Relaxed point defects in AlGa4N5 (P-4m2)

Each is one defect in a periodic cell, named by the atoms that it adds and removes. Nearby atoms may have rearranged, and its site needn't be the most stable one. Unless it was free, the lattice is the bulk crystal's, which may come from another functional.

One N vacancy (Al16Ga64N79, charge +1), loosely relaxed in r2SCAN+rVV10:
159
Lattice="6.3157 6.3157 0 -6.3157 6.3157 0 0 0 22.2954" pbc="T T T"
N -3.157 3.157 0.008
N -0.002 3.16 0.008
N 3.159 3.16 0.008
N -3.157 6.314 0.008
N -0.002 6.315 0.008
N 3.159 6.316 0.007
N 6.314 6.314 0.009
N -0.002 9.473 0.008
Al -0.001 1.579 1.05
Al -3.158 7.895 1.049
Al -3.158 4.735 1.054
Al -0.001 4.739 1.054
Al 3.158 4.739 1.054
Al 0 7.894 1.053
Al 3.156 7.894 1.053
Al -0.001 11.05 1.054
N -1.578 1.579 2.108
N 1.579 1.579 2.102
N -1.58 4.737 2.117
N 1.579 4.737 2.108
N 4.736 4.737 2.117
N -1.582 7.894 2.108
N 1.578 7.895 2.107
N 1.578 11.052 2.108
Ga -1.583 3.153 3.239
Ga 1.578 3.158 3.226
Ga -4.738 6.315 3.226
Ga -1.575 6.321 3.24
Ga 1.579 6.317 3.237
Ga 4.731 6.321 3.239
Ga -1.576 9.468 3.24
Ga 1.578 9.472 3.237
N -3.158 3.159 4.378
N 0.013 3.154 4.386
N 3.143 3.154 4.385
N -6.303 6.319 4.386
N -3.172 6.319 4.385
N 0 6.315 4.379
N 3.158 6.315 4.379
N -0.001 9.475 4.378
Ga -0.016 1.579 5.484
Ga -3.153 4.732 5.5
Ga -0.006 4.741 5.499
Ga 3.163 4.741 5.499
Ga -3.145 7.894 5.485
Ga -0.003 7.895 5.494
Ga 3.159 7.895 5.494
Ga -0.006 11.048 5.5
N -1.562 1.579 6.634
N -1.579 4.737 6.63
N 1.579 4.722 6.624
N 4.736 4.737 6.63
N -4.737 4.752 6.624
N -1.598 7.894 6.634
N 1.579 7.895 6.628
Ga -1.583 3.162 7.761
Ga 1.579 3.172 7.769
Ga -4.736 6.303 7.769
Ga -1.576 6.312 7.762
Ga 1.578 6.317 7.768
Ga 4.733 6.312 7.762
Ga -1.576 9.477 7.761
Ga 1.578 9.473 7.768
N 0.006 0.014 8.873
N 0.005 3.145 8.872
N -3.157 3.157 8.882
N -3.163 6.329 8.874
N -0.002 6.315 8.882
N 3.159 6.316 8.882
N -3.163 9.461 8.873
N -0.002 9.474 8.882
Ga 0 1.579 10.032
Ga -3.163 4.733 10.02
Ga 0.005 4.74 10.02
Ga 3.152 4.741 10.02
Ga -3.158 7.895 10.031
Ga 0 7.895 10.023
Ga 3.156 7.895 10.024
Ga 0.005 11.049 10.02
N -1.579 1.578 11.138
N 1.579 1.579 11.143
N -4.737 4.739 11.139
N -1.579 4.737 11.129
N 1.578 4.735 11.139
N 4.737 4.737 11.129
N -1.579 7.895 11.139
N 1.578 7.894 11.139
Ga -1.581 3.158 12.277
Ga 1.578 3.158 12.282
Ga -4.737 6.316 12.282
Ga -1.577 6.315 12.278
Ga 1.579 6.317 12.279
Ga 4.734 6.315 12.278
Ga -1.578 9.475 12.278
Ga 1.579 9.473 12.279
N -3.158 3.159 13.397
N -0.002 3.16 13.397
N 3.159 3.159 13.396
N -3.157 6.314 13.397
N 0 6.315 13.397
N 3.158 6.314 13.397
N 6.314 6.314 13.397
N 0 9.475 13.396
Ga -0.002 1.579 14.534
Ga -3.158 4.737 14.537
Ga -0.001 4.737 14.537
Ga 3.158 4.737 14.537
Ga -3.157 7.895 14.534
Ga 0 7.895 14.534
Ga 3.158 7.895 14.534
Ga -0.001 11.052 14.537
N -1.58 1.579 15.66
N 1.578 1.579 15.657
N -4.737 4.737 15.66
N -1.579 4.737 15.662
N 1.579 4.737 15.66
N 4.736 4.737 15.662
N -1.579 7.895 15.66
N 1.579 7.895 15.658
Ga -1.579 3.158 16.794
Ga 1.578 3.157 16.793
Ga -4.737 6.316 16.793
Ga -1.579 6.316 16.795
Ga 1.579 6.316 16.793
Ga 4.736 6.316 16.794
Ga -1.579 9.473 16.795
Ga 1.579 9.473 16.793
N 0 0.001 17.923
N -3.158 3.158 17.922
N 0 3.157 17.923
N 3.157 3.157 17.923
N -3.159 6.316 17.923
N 0 6.316 17.923
N 3.157 6.316 17.923
N 0 9.473 17.922
Ga 0 1.579 19.054
Ga -3.159 4.737 19.053
Ga 0 4.737 19.053
Ga 3.157 4.737 19.053
Ga -3.159 7.894 19.054
Ga 0 7.895 19.054
Ga 3.157 7.895 19.054
Ga 0 11.052 19.053
N -1.579 1.579 20.2
N 1.578 1.579 20.202
N -1.58 4.737 20.198
N 1.578 4.738 20.199
N 4.736 4.737 20.198
N -1.58 7.895 20.199
N 1.579 7.894 20.2
N 1.578 11.052 20.199
Al -1.58 3.158 21.236
Al 1.578 3.16 21.238
Al -4.738 6.314 21.238
Al -1.58 6.315 21.236
Al 1.578 6.316 21.239
Al 4.736 6.315 21.236
Al -1.579 9.474 21.236
Al 1.578 9.474 21.238

One N vacancy (Al16Ga64N79, charge -1), loosely relaxed in r2SCAN+rVV10:
159
Lattice="6.3157 6.3157 0 -6.3157 6.3157 0 0 0 22.2954" pbc="T T T"
N -0.001 6.317 -0.001
Al -0.002 1.597 1.039
Al -0.001 11.036 1.038
Al -3.143 4.727 1.051
Al -0.001 4.741 1.07
Al 3.141 4.726 1.05
Al -3.143 7.906 1.051
Al -0.001 7.893 1.071
Al 3.14 7.907 1.051
N -1.599 1.633 2.036
N 1.596 1.633 2.036
N -1.599 11.001 2.036
N 1.596 11.001 2.037
N -1.574 4.733 2.114
N 1.573 4.733 2.113
N -1.574 7.9 2.114
N 1.573 7.9 2.114
Ga -4.993 6.316 3.118
Ga 4.99 6.317 3.118
Ga -1.574 3.135 3.255
Ga 1.572 3.135 3.255
Ga -1.635 6.316 3.253
Ga 1.633 6.316 3.253
Ga -1.573 9.499 3.255
Ga 1.572 9.499 3.255
N -3.304 6.317 4.321
N 3.303 6.317 4.32
N 0 3.02 4.416
N -3.159 3.158 4.374
N 3.157 3.159 4.374
N -0.001 6.316 4.372
N -0.001 9.612 4.416
Ga -3.187 4.749 5.484
Ga 0 4.685 5.489
Ga 3.187 4.749 5.484
Ga -3.187 7.884 5.484
Ga 0 7.947 5.49
Ga 3.187 7.883 5.485
Ga 0.001 1.334 5.608
Ga 0.001 11.297 5.609
N -1.586 4.744 6.612
N 1.586 4.744 6.612
N -1.586 7.889 6.612
N 1.586 7.888 6.612
N -4.694 4.724 6.69
N 4.695 4.724 6.69
N -4.695 7.907 6.69
N 4.696 7.907 6.689
Ga -1.574 6.316 7.742
Ga 1.575 6.316 7.742
Ga -1.59 3.175 7.759
Ga 1.59 3.175 7.759
Ga -4.717 6.316 7.786
Ga 4.717 6.316 7.786
Ga -1.59 9.457 7.759
Ga 1.591 9.457 7.759
N 0 0 8.905
N -3.157 3.158 8.916
N 0 3.172 8.891
N 3.158 3.158 8.916
N -3.134 6.316 8.913
N 0.001 6.316 8.888
N 3.134 6.315 8.913
N 0.001 9.46 8.891
Ga 0 1.586 10.011
Ga -3.155 4.737 10.026
Ga 0 4.741 10.018
Ga 3.155 4.736 10.026
Ga -3.155 7.895 10.026
Ga 0 7.89 10.017
Ga 3.155 7.895 10.025
Ga 0 11.045 10.011
N -1.577 1.58 11.154
N 1.576 1.58 11.154
N -1.575 4.738 11.16
N 1.575 4.737 11.16
N -1.575 7.894 11.16
N 1.575 7.894 11.159
N -1.576 11.052 11.154
N 1.577 11.052 11.154
Ga -1.577 3.157 12.277
Ga 1.577 3.157 12.277
Ga -4.741 6.316 12.274
Ga -1.578 6.316 12.279
Ga 1.578 6.316 12.279
Ga 4.74 6.316 12.274
Ga -1.577 9.474 12.276
Ga 1.577 9.474 12.276
N 0 0 13.411
N -3.158 3.158 13.407
N 0 3.157 13.411
N 3.158 3.158 13.407
N -3.16 6.316 13.407
N 0 6.316 13.413
N 3.16 6.316 13.407
N 0 9.475 13.411
Ga 0 1.579 14.536
Ga -3.159 4.737 14.533
Ga 0 4.736 14.535
Ga 3.159 4.737 14.533
Ga -3.159 7.895 14.533
Ga 0 7.896 14.535
Ga 3.159 7.895 14.533
Ga 0 11.053 14.536
N -1.58 1.58 15.664
N 1.579 1.58 15.664
N -4.737 4.737 15.664
N -1.58 4.736 15.663
N 1.58 4.736 15.663
N 4.736 4.737 15.664
N -1.58 7.896 15.663
N 1.58 7.896 15.663
Ga -1.58 3.158 16.793
Ga 1.579 3.158 16.793
Ga -4.738 6.316 16.792
Ga -1.581 6.316 16.791
Ga 1.58 6.316 16.791
Ga 4.736 6.316 16.792
Ga -1.58 9.474 16.793
Ga 1.579 9.474 16.793
N -0.001 0 17.916
N -3.158 3.159 17.919
N -0.001 3.157 17.918
N 3.157 3.158 17.919
N -3.159 6.316 17.916
N -0.001 6.316 17.912
N 3.158 6.316 17.916
N -0.001 9.475 17.918
Ga -0.001 4.739 19.049
Ga -0.001 7.894 19.049
Ga -0.001 1.577 19.054
Ga -3.158 4.739 19.053
Ga 3.157 4.739 19.053
Ga -3.158 7.894 19.053
Ga 3.158 7.894 19.053
Ga -0.001 11.056 19.054
N -4.738 4.74 20.186
N -1.578 4.741 20.182
N 1.577 4.741 20.182
N 4.736 4.74 20.186
N -4.738 7.892 20.186
N -1.578 7.892 20.182
N 1.577 7.892 20.182
N 4.736 7.893 20.186
Al -1.579 3.161 21.231
Al 1.576 3.161 21.23
Al -4.732 6.316 21.244
Al -1.574 6.317 21.237
Al 1.573 6.317 21.237
Al 4.73 6.316 21.244
Al -1.579 9.472 21.232
Al 1.577 9.472 21.231
N -0.001 0.001 22.279
N -3.159 3.159 22.262
N -0.001 3.179 22.271
N 3.156 3.158 22.262
N -3.145 6.317 22.288
N 3.143 6.317 22.288
N -0.001 9.454 22.271

One Ga vacancy (Al16Ga63N80, charge -3), relaxed in r2SCAN+rVV10:
159
Lattice="6.3157 6.3157 0 -6.3157 6.3157 0 0 0 22.2954" pbc="T T T"
N -3.174 3.177 0.034
N 0 3.172 0.019
N 3.175 3.178 0.035
N -3.14 6.296 0.035
N 0 6.316 0.017
N 3.141 6.298 0.034
N 0 9.474 0.017
N 0.001 12.618 0.019
Al 0.001 1.579 1.009
Al -3.157 4.736 1.047
Al 0.001 4.733 1.035
Al 3.159 4.738 1.046
Al -3.164 7.895 1.013
Al 0 7.895 1.035
Al 3.164 7.895 1.015
Al 0.001 11.056 1.035
N -1.575 1.579 2.102
N 1.577 1.579 2.102
N -1.574 4.737 2.12
N 1.575 4.738 2.12
N -1.58 7.895 2.109
N 1.579 7.895 2.109
N -1.574 11.053 2.12
N 1.575 11.052 2.12
Ga -1.575 3.153 3.219
Ga 1.576 3.154 3.219
Ga -4.74 6.32 3.219
Ga -1.58 6.317 3.223
Ga 1.58 6.318 3.223
Ga 4.741 6.321 3.219
Ga -1.58 9.472 3.223
Ga 1.581 9.472 3.223
N 0.001 0.003 4.379
N -3.155 3.155 4.376
N 0.001 3.155 4.38
N 3.156 3.156 4.376
N -3.16 6.318 4.376
N 0 6.319 4.379
N 3.161 6.318 4.376
N 0 9.471 4.379
Ga 0.001 1.579 5.493
Ga -3.158 4.737 5.486
Ga 0 4.736 5.487
Ga 3.158 4.737 5.486
Ga -3.158 7.895 5.49
Ga 0 7.895 5.494
Ga 3.159 7.895 5.491
Ga 0 11.053 5.487
N -1.579 1.579 6.631
N 1.58 1.579 6.632
N -4.736 4.736 6.628
N -1.579 4.737 6.628
N 1.58 4.737 6.628
N 4.736 4.737 6.628
N -1.58 7.895 6.631
N 1.581 7.895 6.631
Ga -1.579 3.159 7.756
Ga 1.58 3.159 7.756
Ga -4.736 6.315 7.756
Ga -1.58 6.315 7.756
Ga 1.58 6.315 7.756
Ga 4.736 6.315 7.756
Ga -1.579 9.475 7.756
Ga 1.58 9.474 7.756
N 0.001 -0.001 8.88
N -3.158 3.159 8.883
N 0 3.159 8.88
N 3.158 3.159 8.884
N -3.158 6.315 8.884
N 0 6.314 8.881
N 3.158 6.315 8.884
N 0 9.475 8.881
Ga 0 1.579 10.019
Ga -3.158 4.737 10.025
Ga 0.001 4.736 10.021
Ga 3.158 4.737 10.025
Ga -3.158 7.895 10.023
Ga 0 7.895 10.018
Ga 3.159 7.895 10.023
Ga 0.001 11.054 10.021
N -1.576 1.579 11.131
N 1.577 1.579 11.131
N -4.738 4.739 11.135
N -1.577 4.735 11.134
N 1.578 4.735 11.135
N 4.739 4.739 11.134
N -1.577 7.894 11.131
N 1.577 7.895 11.131
Ga -1.576 3.156 12.29
Ga 1.576 3.155 12.29
Ga -4.74 6.319 12.289
Ga -1.578 6.316 12.286
Ga 1.58 6.316 12.286
Ga 4.741 6.319 12.289
Ga -1.578 9.473 12.286
Ga 1.58 9.474 12.286
N 0 0.002 13.393
N 0.001 3.157 13.393
N -3.158 6.321 13.379
N 0.001 6.316 13.386
N 3.159 6.32 13.38
N -3.158 9.469 13.38
N 0.001 9.473 13.386
N 3.159 9.469 13.38
Ga -3.158 4.737 14.543
Ga 3.159 4.737 14.543
Ga 0.001 7.894 14.55
Ga 0.001 1.58 14.57
Ga 0.001 4.735 14.566
Ga -3.162 7.895 14.555
Ga 3.164 7.895 14.554
Ga 0.001 11.054 14.564
N -4.723 4.726 15.633
N -1.592 4.749 15.632
N 1.594 4.747 15.633
N 4.724 4.725 15.632
N -4.728 7.895 15.647
N -1.577 7.894 15.645
N 1.579 7.894 15.646
N 4.729 7.895 15.647
Ga -1.543 3.147 16.843
Ga 1.544 3.147 16.844
Ga -4.771 6.327 16.844
Ga -1.579 6.31 16.811
Ga 1.581 6.31 16.811
Ga 4.772 6.327 16.843
Ga -1.579 9.478 16.811
Ga 1.581 9.479 16.811
N 0 3.248 17.849
N 0 12.541 17.849
N -3.15 6.319 17.917
N 0.001 6.336 17.917
N 3.152 6.317 17.917
N -3.15 9.471 17.916
N 0.001 9.455 17.916
N 3.152 9.472 17.917
Ga 0 4.682 19.027
Ga 0.001 11.107 19.028
Ga -3.157 4.737 19.053
Ga 3.157 4.736 19.054
Ga -3.225 7.895 19.09
Ga 0.001 7.896 19.058
Ga 3.224 7.895 19.088
N -1.578 4.745 20.201
N 1.578 4.745 20.202
N -1.562 7.895 20.204
N 1.563 7.895 20.204
N -1.579 11.046 20.201
N 1.579 11.045 20.202
N -4.626 7.895 20.306
N 4.626 7.895 20.305
Al -1.57 3.129 21.197
Al 1.572 3.129 21.197
Al -4.744 6.345 21.198
Al -1.585 6.315 21.222
Al 1.585 6.315 21.223
Al 4.745 6.345 21.198
Al -1.585 9.475 21.222
Al 1.585 9.475 21.223

One Ga vacancy (Al16Ga63N80, charge -2, atomic moments summing to 0.7 μB), loosely relaxed in r2SCAN+rVV10:
159
Lattice="6.3157 6.3157 0 -6.3157 6.3157 0 0 0 22.2954" pbc="T T T"
N -3.168 3.175 0.03
N 0.001 3.168 0.018
N 3.17 3.175 0.03
N -3.145 6.298 0.03
N 0.001 6.315 0.012
N 3.147 6.298 0.03
N 0.001 9.474 0.012
N 0.001 12.621 0.019
Al 0.001 1.579 1.026
Al 0.001 4.734 1.044
Al -3.162 7.894 1.028
Al 0.001 7.894 1.043
Al 3.164 7.894 1.027
Al 0.001 11.055 1.045
Al -3.157 4.736 1.054
Al 3.158 4.737 1.054
N -1.577 1.579 2.104
N 1.578 1.579 2.104
N -1.574 4.736 2.118
N 1.576 4.736 2.118
N -1.579 7.895 2.106
N 1.58 7.895 2.106
N -1.575 11.053 2.118
N 1.576 11.053 2.118
Ga -1.576 3.155 3.228
Ga 1.577 3.155 3.228
Ga -4.739 6.319 3.228
Ga -1.579 6.318 3.229
Ga 1.579 6.318 3.229
Ga 4.74 6.319 3.228
Ga -1.579 9.472 3.229
Ga 1.579 9.472 3.229
N 0.001 0.003 4.38
N -3.157 3.156 4.377
N 0.001 3.155 4.38
N -3.158 6.318 4.377
N 0.001 6.318 4.379
N 3.159 6.318 4.377
N -3.158 9.472 4.377
N 0.001 9.472 4.379
Ga 0 1.579 5.497
Ga -3.158 4.737 5.49
Ga 0 4.737 5.491
Ga 3.158 4.737 5.49
Ga -3.158 7.895 5.494
Ga 0 7.895 5.495
Ga 3.158 7.895 5.494
Ga 0 11.053 5.491
N -1.579 1.579 6.633
N 1.58 1.579 6.633
N -4.736 4.737 6.629
N -1.579 4.737 6.629
N 1.58 4.737 6.629
N 4.737 4.737 6.629
N -1.579 7.895 6.633
N 1.58 7.895 6.633
Ga -1.579 3.159 7.755
Ga 1.58 3.159 7.755
Ga -4.736 6.315 7.755
Ga -1.579 6.315 7.755
Ga 1.58 6.315 7.755
Ga 4.736 6.315 7.755
Ga -1.579 9.475 7.755
Ga 1.58 9.474 7.755
N 0 0 8.883
N -3.158 3.159 8.886
N 0 3.159 8.883
N 3.158 3.159 8.886
N -3.158 6.315 8.886
N 0 6.315 8.884
N 3.158 6.315 8.886
N 0 9.475 8.884
Ga 0 1.579 10.014
Ga -3.158 4.737 10.019
Ga 0 4.737 10.017
Ga 3.158 4.737 10.019
Ga -3.158 7.895 10.018
Ga 0 7.895 10.015
Ga 3.159 7.895 10.018
Ga 0 11.053 10.017
N -1.576 1.579 11.135
N 1.577 1.579 11.135
N -4.738 4.738 11.139
N -1.577 4.736 11.139
N 1.578 4.736 11.139
N 4.739 4.738 11.138
N -1.577 7.895 11.135
N 1.578 7.895 11.135
Ga -1.576 3.157 12.28
Ga 1.576 3.156 12.28
Ga -4.74 6.318 12.28
Ga -1.577 6.317 12.278
Ga 1.577 6.317 12.278
Ga 4.74 6.318 12.28
Ga -1.577 9.473 12.278
Ga 1.577 9.473 12.278
N 0 0.001 13.397
N 0 3.158 13.398
N -3.158 6.32 13.384
N 0 6.317 13.393
N 3.158 6.32 13.384
N -3.157 9.47 13.384
N 0 9.474 13.393
N 3.158 9.47 13.384
Ga -3.157 4.738 14.529
Ga 3.158 4.738 14.529
Ga -3.153 7.895 14.539
Ga 0 7.895 14.543
Ga 3.154 7.895 14.539
Ga 0 1.58 14.553
Ga 0 4.737 14.552
Ga 0 11.054 14.551
N -4.724 4.73 15.639
N -1.591 4.746 15.638
N 1.592 4.746 15.638
N 4.725 4.73 15.639
N -4.725 7.895 15.645
N 4.726 7.895 15.645
N -1.576 7.895 15.655
N 1.577 7.895 15.655
Ga -1.58 3.149 16.812
Ga 1.581 3.149 16.812
Ga -4.731 6.327 16.809
Ga -1.577 6.31 16.808
Ga 1.578 6.31 16.808
Ga 4.732 6.327 16.81
Ga -1.578 9.479 16.808
Ga 1.579 9.479 16.808
N 0 3.284 17.803
N 0.001 12.497 17.8
N -3.15 6.317 17.916
N 0.001 6.317 17.924
N 3.151 6.317 17.916
N -3.15 9.473 17.916
N 0 9.473 17.923
N 3.151 9.473 17.916
Ga -3.157 4.737 19.059
Ga 0 4.686 19.069
Ga 3.158 4.737 19.059
Ga -3.22 7.895 19.092
Ga 0.001 7.894 19.07
Ga 3.222 7.895 19.093
Ga 0.001 11.099 19.073
N -4.733 4.733 20.204
N -1.581 4.74 20.203
N 1.582 4.739 20.203
N 4.734 4.733 20.203
N -1.566 7.895 20.199
N 1.567 7.895 20.198
N -4.638 7.894 20.286
N 4.641 7.894 20.285
Al -1.57 3.12 21.209
Al 1.571 3.12 21.21
Al -1.586 6.317 21.235
Al 1.587 6.317 21.235
Al -4.744 6.352 21.211
Al 4.746 6.353 21.21
Al -1.587 9.471 21.236
Al 1.588 9.471 21.236

One Al vacancy (Al15Ga64N80, charge -3), relaxed in r2SCAN+rVV10:
159
Lattice="6.3157 6.3157 0 -6.3157 6.3157 0 0 0 22.2954" pbc="T T T"
Al 0 4.722 1.03
Al 0 11.067 1.03
Al -3.158 4.737 1.056
Al 3.158 4.736 1.057
Al -3.165 7.894 1.073
Al 0 7.894 1.051
Al 3.165 7.894 1.072
N 1.579 4.75 2.109
N -1.579 4.75 2.109
N -1.547 7.895 2.106
N 1.547 7.894 2.107
N -1.579 11.039 2.109
N 1.579 11.039 2.108
N -4.565 7.894 2.2
N 4.563 7.894 2.201
Ga -1.569 3.122 3.189
Ga 1.568 3.121 3.188
Ga -1.588 6.318 3.231
Ga 1.587 6.317 3.231
Ga -4.747 6.351 3.189
Ga 4.747 6.352 3.188
Ga -1.588 9.471 3.231
Ga 1.587 9.472 3.231
N -3.169 3.173 4.409
N 0 3.165 4.383
N 3.168 3.174 4.409
N -3.147 6.299 4.409
N 0 6.317 4.391
N 3.147 6.3 4.409
N 0 9.472 4.391
N 0 12.623 4.383
Ga 0 1.579 5.464
Ga -3.158 4.736 5.499
Ga 0 4.731 5.482
Ga 3.158 4.737 5.499
Ga -3.159 7.894 5.472
Ga -0.001 7.894 5.489
Ga 3.159 7.894 5.473
Ga 0 11.058 5.482
N -1.577 1.579 6.641
N 1.577 1.579 6.641
N -1.573 4.734 6.657
N 1.572 4.734 6.657
N -1.578 7.895 6.65
N 1.577 7.894 6.65
N -1.573 11.055 6.657
N 1.572 11.054 6.657
Ga -1.576 3.153 7.748
Ga 1.575 3.153 7.748
Ga -4.74 6.32 7.748
Ga 4.74 6.32 7.748
Ga -1.578 6.315 7.75
Ga 1.577 6.315 7.75
Ga -1.578 9.474 7.751
Ga 1.577 9.473 7.751
N 0 0.003 8.905
N -3.157 3.157 8.901
N 0 3.154 8.905
N 3.157 3.156 8.901
N -3.159 6.317 8.901
N 0 6.317 8.906
N 3.158 6.317 8.901
N 0 9.472 8.906
Ga 0 1.579 10.018
Ga -3.158 4.737 10.011
Ga 0 4.735 10.014
Ga 3.157 4.737 10.011
Ga -3.158 7.894 10.014
Ga 0 7.895 10.017
Ga 3.158 7.894 10.014
Ga 0 11.054 10.014
N 1.58 1.579 11.154
N -4.736 4.736 11.151
N -1.58 4.737 11.151
N 1.58 4.737 11.151
N 4.735 4.736 11.151
N -1.58 7.894 11.154
N 1.58 7.895 11.153
N 4.735 7.895 11.154
Ga -1.58 3.159 12.277
Ga 1.58 3.158 12.277
Ga -4.736 6.315 12.277
Ga -1.581 6.315 12.277
Ga 1.58 6.315 12.277
Ga 4.735 6.315 12.277
Ga -1.58 9.474 12.277
Ga 1.58 9.474 12.277
N -3.158 3.159 13.403
N 0 3.16 13.399
N 3.158 3.159 13.404
N -3.158 6.315 13.403
N 0 6.315 13.4
N 3.157 6.315 13.404
N 0 9.474 13.4
N -0.001 12.629 13.399
Ga -0.001 1.579 14.535
Ga -3.158 4.737 14.545
Ga 0 4.737 14.541
Ga 3.158 4.737 14.545
Ga -3.16 7.894 14.542
Ga 0 7.894 14.538
Ga 3.159 7.895 14.542
Ga 0 11.052 14.541
N -1.575 1.579 15.649
N 1.574 1.579 15.648
N -1.577 7.894 15.649
N 1.577 7.894 15.649
N -1.577 4.736 15.654
N 1.577 4.736 15.654
N 4.738 4.737 15.654
N 1.577 11.053 15.654
Ga -1.574 3.154 16.806
Ga 1.573 3.154 16.806
Ga -4.743 6.319 16.806
Ga -1.579 6.317 16.805
Ga 1.578 6.317 16.805
Ga 4.742 6.319 16.806
Ga -1.579 9.472 16.805
Ga 1.578 9.472 16.805
N 0 0.005 17.914
N 0 3.153 17.914
N -3.161 6.324 17.895
N -0.001 6.315 17.905
N 3.161 6.324 17.895
N -3.161 9.465 17.895
N -0.001 9.473 17.905
N 3.16 9.465 17.895
Ga 0 1.579 19.1
Ga -3.158 4.736 19.05
Ga 0 4.73 19.088
Ga 3.158 4.737 19.05
Ga -3.167 7.894 19.073
Ga -0.001 7.894 19.066
Ga 3.166 7.894 19.074
Ga 0 11.058 19.087
N -4.716 4.724 20.153
N -1.601 4.749 20.153
N 1.6 4.749 20.153
N 4.715 4.724 20.153
N -4.727 7.895 20.189
N -1.58 7.895 20.175
N 1.579 7.894 20.174
N 4.727 7.894 20.189
Al -1.578 6.306 21.245
Al 1.578 6.307 21.245
Al -1.578 9.483 21.245
Al 1.578 9.482 21.245
Al -1.546 3.155 21.288
Al 1.545 3.155 21.288
Al -4.77 6.318 21.288
Al 4.769 6.317 21.288
N -0.001 3.349 22.169
N 0 12.44 22.169
N -3.144 6.313 22.286
N 0 6.347 22.281
N 3.143 6.312 22.286
N 0 9.442 22.281
N -3.144 9.476 22.286
N 3.143 9.477 22.286

One Al vacancy (Al15Ga64N80, charge -2, atomic moments summing to 0.7 μB), loosely relaxed in r2SCAN+rVV10:
159
Lattice="6.3157 6.3157 0 -6.3157 6.3157 0 0 0 22.2954" pbc="T T T"
Al 0 4.74 1.047
Al 0 11.049 1.046
Al -3.158 4.737 1.055
Al 3.157 4.736 1.055
Al -3.144 7.894 1.052
Al 0 7.894 1.051
Al 3.143 7.894 1.052
N -1.581 4.752 2.106
N 1.58 4.752 2.106
N -1.551 7.895 2.106
N 1.55 7.895 2.107
N -1.581 11.037 2.106
N 1.58 11.037 2.105
N -4.554 7.895 2.191
N 4.552 7.895 2.191
Ga -1.568 3.139 3.196
Ga 1.567 3.139 3.196
Ga -4.748 6.334 3.195
Ga -1.584 6.319 3.235
Ga 1.584 6.318 3.235
Ga 4.747 6.334 3.196
Ga -1.585 9.471 3.235
Ga 1.584 9.471 3.235
N -3.163 3.167 4.39
N 0 3.161 4.37
N 3.162 3.167 4.39
N -3.154 6.307 4.39
N -0.001 6.315 4.384
N 3.153 6.307 4.39
N 0 9.474 4.383
N 0 12.628 4.37
Ga 0 1.579 5.47
Ga -3.158 4.737 5.491
Ga 0 4.73 5.482
Ga 3.158 4.737 5.491
Ga -3.159 7.894 5.478
Ga 0 7.895 5.489
Ga 3.159 7.894 5.478
Ga 0 11.059 5.482
N -1.577 1.579 6.631
N 1.577 1.579 6.631
N -1.576 4.734 6.64
N 1.575 4.734 6.64
N 4.74 4.739 6.64
N -1.578 7.894 6.638
N 1.578 7.894 6.638
N 1.575 11.055 6.64
Ga -1.577 3.154 7.747
Ga 1.577 3.154 7.747
Ga -4.739 6.319 7.747
Ga -1.578 6.314 7.748
Ga 1.578 6.314 7.748
Ga 4.738 6.319 7.747
Ga -1.578 9.475 7.748
Ga 1.578 9.475 7.748
N 0 0.002 8.894
N -3.158 3.157 8.892
N 0 3.155 8.895
N 3.158 3.157 8.892
N -3.158 6.316 8.892
N 0 6.316 8.895
N 3.158 6.316 8.892
N 0 9.473 8.895
Ga 0 1.579 10.015
Ga -3.158 4.737 10.011
Ga 0 4.735 10.012
Ga 3.158 4.737 10.011
Ga -3.158 7.894 10.012
Ga 0 7.894 10.014
Ga 3.158 7.894 10.012
Ga 0 11.054 10.012
N 1.58 1.579 11.149
N -4.736 4.736 11.148
N -1.58 4.737 11.148
N 1.579 4.737 11.148
N 4.736 4.736 11.148
N -1.58 7.894 11.149
N 1.579 7.895 11.149
N 4.735 7.895 11.149
Ga -1.58 3.158 12.277
Ga 1.579 3.158 12.277
Ga -4.737 6.315 12.277
Ga -1.58 6.315 12.277
Ga 1.579 6.315 12.277
Ga 4.736 6.315 12.277
Ga -1.58 9.474 12.277
Ga 1.579 9.474 12.277
N -3.158 3.158 13.405
N 0 3.16 13.403
N 3.158 3.158 13.405
N -3.158 6.315 13.405
N 0 6.315 13.403
N 3.158 6.315 13.405
N 0 9.474 13.403
N 0 12.63 13.403
Ga 0 1.579 14.538
Ga -3.158 4.737 14.544
Ga 0 4.737 14.542
Ga 3.158 4.737 14.544
Ga -3.16 7.894 14.543
Ga 0 7.894 14.541
Ga 3.159 7.895 14.543
Ga 0 11.052 14.542
N -1.576 1.579 15.658
N 1.576 1.579 15.658
N -1.578 4.736 15.662
N 1.578 4.737 15.662
N 4.737 4.737 15.662
N -1.579 7.894 15.659
N 1.578 7.894 15.658
N 1.578 11.052 15.662
Ga -1.576 3.155 16.808
Ga 1.575 3.155 16.807
Ga -4.741 6.318 16.807
Ga -1.58 6.317 16.807
Ga 1.579 6.317 16.807
Ga 4.74 6.318 16.807
Ga -1.58 9.472 16.807
Ga 1.579 9.472 16.807
N 0 0.005 17.922
N 0 3.153 17.922
N -3.161 6.32 17.911
N 0 6.314 17.916
N 3.16 6.321 17.911
N -3.161 9.468 17.911
N 0 9.474 17.916
N 3.16 9.468 17.911
Ga 0 1.579 19.092
Ga -3.158 4.736 19.059
Ga 0 4.731 19.08
Ga 3.157 4.737 19.059
Ga -3.166 7.894 19.074
Ga 0 7.894 19.065
Ga 3.165 7.894 19.074
Ga 0 11.058 19.08
N -4.724 4.732 20.171
N -1.592 4.741 20.172
N 1.591 4.74 20.172
N 4.724 4.732 20.171
N -4.731 7.894 20.2
N -1.579 7.894 20.184
N 1.579 7.894 20.184
N 4.731 7.894 20.2
Al -1.575 6.308 21.241
Al 1.574 6.308 21.241
Al -1.574 9.481 21.241
Al 1.574 9.481 21.241
Al -1.56 3.151 21.284
Al 1.559 3.15 21.284
Al -4.756 6.322 21.284
Al 4.756 6.322 21.284
N 0 3.339 22.194
N 0 12.449 22.193
N -3.141 6.311 22.288
N 0 6.342 22.287
N 3.14 6.311 22.288
N 0 9.447 22.287
N -3.141 9.477 22.288
N 3.14 9.477 22.288
